Relaxed structures from a DFT study of C on O's site next to interstitial H in HfZrO4 (Pc); polar orthorhombic phase, Hf and Zr in alternate (001) planes, at a 4-fold site of O

They can include metastable forms, forms that only their symmetry keeps from distorting, and reference structures, such as a clean host or a free molecule. Many lattices were held, and may come from another functional. Learned potentials proposed many of the starting structures, and made any amorphous part.

A supercell with the defect (1 C, 1 H, 16 Hf, 63 O and 16 Zr atoms, charge -1), relaxed in r2SCAN:
97
Lattice="10.5309 0 -0.0159 -0.0154 5.0511 10.1562 5.2654 -10.1022 -0.008" pbc="T T T"
Hf 8.063 -6.213 0.006
Hf 13.335 -6.226 -0.008
Hf 5.435 -3.873 0.022
Hf 10.702 -3.893 -0.017
O 6.676 -0.187 1.219
O 9.319 0.195 1.229
O 6.692 -5.239 1.306
O 11.949 -5.24 1.251
O 4.051 -4.858 1.272
O 9.321 -4.865 1.261
O 1.426 -0.188 1.264
O 4.049 0.196 1.253
O 5.947 -7.946 1.826
O 11.209 -7.936 1.774
O 8.575 -7.212 1.826
O 13.841 -7.194 1.82
O 5.945 -2.891 1.838
O 11.214 -2.887 1.791
O 3.311 -2.162 1.811
O 8.575 -2.147 1.816
Zr 13.002 -3.87 2.525
Zr 5.099 -1.177 2.525
Zr 10.385 -1.178 2.503
Zr 2.481 1.18 2.546
Zr 7.728 1.192 2.498
Zr 10.368 -6.257 2.555
Zr 5.112 -6.23 2.551
Zr 7.741 -3.864 2.552
O 6.526 -0.188 3.738
O 6.487 -5.24 3.835
O 11.746 -5.228 3.8
O 3.852 -4.863 3.818
O 9.119 -4.867 3.814
O 1.235 -0.195 3.814
O 3.874 0.174 3.809
O 9.151 0.227 3.769
O 12.428 -7.897 4.304
O 12.446 -2.863 4.35
O 9.839 -2.193 4.315
O 9.805 -7.256 4.369
O 15.082 -7.233 4.362
O 7.178 -2.871 4.373
O 4.54 -2.193 4.358
O 1.911 2.174 4.38
Hf 13.329 -6.232 5.05
Hf 8.081 -1.14 4.977
Hf 8.083 -6.243 5.073
Hf 5.439 -3.866 5.095
Hf 10.698 -3.874 5.062
Hf 2.801 -1.164 5.066
Hf 5.491 1.102 5.123
Hf 10.698 1.162 5.061
O 6.677 -5.263 6.336
O 11.953 -5.229 6.31
O 9.318 -4.873 6.321
O 14.571 -4.861 6.314
O 11.93 -0.206 6.321
O 3.962 0.246 6.339
O 9.348 0.162 6.314
C 6.656 -0.271 6.383
O 8.625 -2.231 6.845
O 11.219 -2.896 6.879
O 3.3 -2.161 6.872
O 0.666 2.154 6.902
O 5.952 2.227 6.869
O 3.288 2.907 6.925
O 8.581 2.896 6.863
O 5.906 -2.957 6.967
H 7.238 -0.99 6.974
Zr 10.357 -6.224 7.6
Zr 15.626 -6.231 7.587
Zr 7.716 -3.876 7.601
Zr 13.001 -3.873 7.586
Zr 10.357 -1.193 7.593
Zr 5.037 -1.148 7.617
Zr 2.443 1.183 7.612
Zr 7.716 1.207 7.632
O 6.482 -5.261 8.899
O 11.75 -5.234 8.86
O 9.11 -4.855 8.887
O 14.384 -4.864 8.865
O 11.739 -0.195 8.88
O 3.828 0.196 8.906
O 9.104 0.175 8.885
O 6.456 -0.191 8.99
O 12.427 -2.862 9.426
O 9.787 -2.187 9.438
O 9.785 2.849 9.427
O 4.526 2.867 9.449
O 7.174 -2.866 9.454
O 4.515 -2.193 9.5
O 1.89 2.183 9.461
O 7.139 2.208 9.474
Hf 5.436 -3.87 10.142
Hf 10.685 -3.878 10.12
Hf 2.791 3.876 10.144
Hf 8.062 3.886 10.137

A supercell with the defect (1 C, 1 H, 16 Hf, 63 O and 16 Zr atoms, charge -1), relaxed in HSE06:
97
Lattice="10.5309 0 -0.0159 -0.0154 5.0511 10.1562 5.2654 -10.1022 -0.008" pbc="T T T"
Hf 5.451 -8.914 -0.003
Hf 8.061 -6.216 0.014
Hf 13.337 -6.233 0
Hf 5.435 -3.867 0.033
Hf 10.702 -3.888 -0.009
Hf 2.805 -1.181 -0.002
Hf 8.077 -1.17 -0.009
O 6.691 -0.173 1.225
O 9.332 0.182 1.234
O 6.706 -5.227 1.315
O 11.964 -5.228 1.254
O 4.065 -4.871 1.278
O 9.335 -4.878 1.266
O 1.439 -0.177 1.273
O 4.063 0.183 1.261
O 5.959 -7.929 1.815
O 11.222 -7.919 1.763
O 8.588 -7.229 1.812
O 13.855 -7.212 1.806
O 5.958 -2.874 1.826
O 11.226 -2.871 1.777
O 3.325 -2.18 1.799
O 8.588 -2.164 1.802
Zr 12.998 -3.869 2.532
Zr 5.096 -1.18 2.537
Zr 10.383 -1.18 2.511
Zr 7.726 1.195 2.509
Zr 10.364 -6.26 2.563
Zr 5.111 -6.23 2.562
Zr 7.739 -3.861 2.564
Zr 2.479 1.182 2.556
O 6.513 -0.177 3.742
O 6.471 -5.227 3.84
O 11.73 -5.217 3.801
O 3.834 -4.877 3.819
O 9.104 -4.88 3.816
O 1.221 -0.184 3.817
O 3.857 0.159 3.811
O 9.138 0.214 3.77
O 12.423 -7.888 4.293
O 15.074 -7.243 4.348
O 12.437 -2.853 4.334
O 4.534 -2.202 4.347
O 9.83 -2.206 4.298
O 7.169 -7.917 4.357
O 9.797 -7.266 4.355
O 7.17 -2.86 4.359
Hf 8.078 -1.142 4.986
Hf 8.083 -6.249 5.083
Hf 13.328 -6.237 5.06
Hf 5.44 -3.86 5.109
Hf 10.698 -3.87 5.07
Hf 2.798 -1.169 5.075
Hf 5.494 1.105 5.138
Hf 10.697 1.166 5.069
O 6.691 -5.25 6.345
O 11.966 -5.215 6.316
O 9.331 -4.884 6.328
O 14.584 -4.873 6.321
O 11.941 -0.194 6.327
O 3.971 0.236 6.346
O 9.361 0.151 6.317
C 6.665 -0.26 6.393
O 8.629 -2.24 6.837
O 11.23 -2.878 6.865
O 3.314 -2.175 6.862
O 0.68 2.17 6.888
O 5.965 2.244 6.858
O 3.301 2.892 6.913
O 8.595 2.881 6.853
O 5.918 -2.943 6.957
H 7.244 -0.985 6.981
Zr 10.353 -6.226 7.611
Zr 15.624 -6.232 7.597
Zr 7.713 -3.87 7.612
Zr 12.997 -3.869 7.595
Zr 10.353 -1.195 7.601
Zr 5.037 -1.144 7.623
Zr 2.441 1.184 7.618
Zr 7.715 1.214 7.642
O 6.466 -5.247 8.904
O 11.732 -5.219 8.862
O 9.094 -4.868 8.89
O 14.366 -4.877 8.866
O 11.722 -0.182 8.88
O 3.813 0.182 8.906
O 9.089 0.164 8.886
O 6.442 -0.18 8.997
O 7.167 -2.856 9.442
O 12.417 -2.85 9.409
O 9.778 -2.198 9.421
O 1.882 2.194 9.444
O 9.777 2.838 9.411
O 4.517 2.856 9.435
O 4.506 -2.205 9.481
O 7.129 2.222 9.458
Hf 10.683 -3.873 10.129

A supercell with the defect (1 C, 1 H, 16 Hf, 63 O and 16 Zr atoms, charge -1), relaxed in PBEsol:
97
Lattice="10.5309 0 -0.0159 -0.0154 5.0511 10.1562 5.2654 -10.1022 -0.008" pbc="T T T"
Hf 8.065 -6.214 0.004
Hf 13.336 -6.226 -0.008
Hf 5.436 -3.873 0.019
Hf 10.702 -3.892 -0.017
O 6.676 -0.186 1.225
O 9.318 0.194 1.236
O 6.691 -5.239 1.311
O 11.949 -5.239 1.259
O 4.051 -4.858 1.279
O 9.321 -4.865 1.269
O 1.425 -0.187 1.272
O 4.049 0.196 1.261
O 5.951 -7.942 1.823
O 11.213 -7.931 1.769
O 8.579 -7.216 1.823
O 13.847 -7.197 1.816
O 5.95 -2.887 1.833
O 11.218 -2.883 1.789
O 3.316 -2.166 1.808
O 8.579 -2.151 1.814
Zr 5.11 -6.228 2.549
Zr 12.999 -3.871 2.524
Zr 5.097 -1.176 2.524
Zr 10.383 -1.176 2.503
Zr 2.478 1.179 2.545
Zr 7.725 1.193 2.496
Zr 10.364 -6.256 2.556
Zr 7.738 -3.866 2.551
O 6.526 -0.19 3.74
O 6.485 -5.24 3.838
O 11.745 -5.228 3.803
O 3.85 -4.862 3.822
O 9.117 -4.864 3.817
O 1.233 -0.195 3.818
O 3.873 0.175 3.813
O 9.151 0.231 3.77
O 12.429 -7.9 4.298
O 12.445 -2.864 4.344
O 9.839 -2.188 4.314
O 9.806 -7.252 4.365
O 15.082 -7.23 4.356
O 7.178 -2.872 4.367
O 4.54 -2.191 4.351
O 1.911 2.173 4.375
Hf 13.329 -6.234 5.049
Hf 8.081 -1.136 4.972
Hf 8.085 -6.243 5.072
Hf 5.44 -3.866 5.095
Hf 10.699 -3.874 5.061
Hf 2.801 -1.164 5.065
Hf 5.494 1.095 5.125
Hf 10.698 1.163 5.06
O 6.676 -5.263 6.344
O 11.951 -5.229 6.318
O 9.316 -4.871 6.33
O 14.57 -4.862 6.322
O 11.928 -0.206 6.328
O 3.961 0.244 6.347
O 9.343 0.165 6.322
C 6.653 -0.274 6.386
O 8.619 -2.226 6.85
O 11.22 -2.891 6.876
O 3.303 -2.167 6.868
O 0.67 2.159 6.899
O 5.96 2.229 6.865
O 3.293 2.903 6.922
O 8.585 2.891 6.861
O 5.911 -2.951 6.966
H 7.248 -1.017 6.971
Zr 10.355 -6.224 7.598
Zr 15.622 -6.229 7.587
Zr 7.711 -3.877 7.603
Zr 12.996 -3.874 7.585
Zr 10.353 -1.19 7.593
Zr 5.031 -1.147 7.616
Zr 2.437 1.183 7.611
Zr 7.713 1.204 7.63
O 6.48 -5.261 8.903
O 11.748 -5.235 8.863
O 9.108 -4.855 8.891
O 14.381 -4.863 8.868
O 11.736 -0.195 8.884
O 3.826 0.197 8.909
O 9.104 0.178 8.889
O 6.456 -0.194 8.989
O 12.427 -2.864 9.419
O 9.787 -2.185 9.432
O 4.527 2.869 9.442
O 9.786 2.852 9.423
O 7.176 -2.87 9.451
O 4.515 -2.19 9.493
O 1.89 2.181 9.456
O 7.14 2.205 9.468
Hf 5.437 -3.87 10.142
Hf 10.685 -3.878 10.118
Hf 2.793 3.876 10.144
Hf 8.063 3.885 10.137

A supercell with the defect (1 C, 1 H, 16 Hf, 63 O and 16 Zr atoms, charge -1), relaxed in RPBE:
97
Lattice="10.5309 0 -0.0159 -0.0154 5.0511 10.1562 5.2654 -10.1022 -0.008" pbc="T T T"
Hf 8.065 -6.214 -0.004
Hf 13.335 -6.223 -0.017
Hf 5.437 -3.876 0.009
O 11.931 -5.254 1.249
O 6.658 -0.202 1.215
O 4.032 0.211 1.248
O 9.302 0.208 1.225
O 6.675 -5.252 1.297
O 9.305 -4.851 1.259
O 4.034 -4.844 1.268
O 1.409 -0.2 1.259
O 5.935 -7.958 1.846
O 11.197 -7.949 1.792
O 8.562 -7.199 1.847
O 13.829 -7.181 1.841
O 11.201 -2.899 1.812
O 3.298 -2.149 1.831
O 8.563 -2.135 1.838
O 5.932 -2.904 1.856
Zr 10.364 -6.254 2.545
Zr 5.108 -6.226 2.539
Zr 7.735 -3.869 2.54
Zr 12.997 -3.874 2.514
Zr 5.094 -1.173 2.511
Zr 10.38 -1.174 2.493
Zr 2.476 1.175 2.535
Zr 7.725 1.188 2.485
O 6.536 -0.206 3.727
O 6.5 -5.257 3.823
O 11.759 -5.243 3.791
O 9.131 -4.85 3.804
O 3.865 -4.846 3.809
O 1.246 -0.211 3.803
O 3.887 0.192 3.8
O 9.163 0.246 3.758
O 12.449 -7.921 4.318
O 9.86 -2.167 4.334
O 9.827 -7.235 4.386
O 15.102 -7.21 4.378
O 7.199 -2.894 4.388
O 12.465 -2.885 4.365
O 4.559 -2.171 4.369
O 1.931 2.151 4.397
Hf 13.329 -6.232 5.039
Hf 8.078 -1.135 4.965
Hf 8.085 -6.243 5.062
Hf 5.44 -3.867 5.083
Hf 10.698 -3.875 5.052
Hf 2.803 -1.163 5.055
Hf 5.494 1.093 5.115
Hf 10.698 1.161 5.051
O 6.66 -5.276 6.33
O 11.935 -5.245 6.307
O 9.3 -4.86 6.318
O 14.555 -4.848 6.31
O 11.914 -0.219 6.317
O 9.326 0.179 6.313
O 3.951 0.256 6.335
C 6.644 -0.285 6.374
O 11.206 -2.909 6.9
O 3.287 -2.152 6.89
O 8.615 -2.22 6.868
O 11.185 2.142 6.907
O 5.941 2.209 6.891
O 3.278 2.918 6.945
O 8.568 2.907 6.882
O 5.896 -2.964 6.986
H 7.229 -1.016 6.963
Zr 10.355 -6.22 7.587
Zr 15.62 -6.227 7.575
Zr 7.71 -3.882 7.59
Zr 12.996 -3.878 7.574
Zr 10.352 -1.188 7.582
Zr 5.034 -1.144 7.606
Zr 2.439 1.18 7.602
Zr 7.712 1.196 7.616
O 6.493 -5.277 8.887
O 11.763 -5.252 8.851
O 9.121 -4.84 8.875
O 14.395 -4.847 8.855
O 11.751 -0.212 8.871
O 3.84 0.214 8.896
O 9.117 0.19 8.875
O 6.469 -0.207 8.971
O 12.449 -2.885 9.441
O 9.805 2.872 9.443
O 7.194 -2.889 9.469
O 4.535 -2.168 9.517
O 9.807 -2.164 9.454
O 1.91 2.159 9.478
O 7.162 2.182 9.489
O 4.548 2.89 9.464
Hf 5.436 -3.872 10.131
Hf 10.686 -3.88 10.108
Hf 10.685 1.156 10.13
Hf 2.792 3.877 10.134
Hf 8.062 3.886 10.127
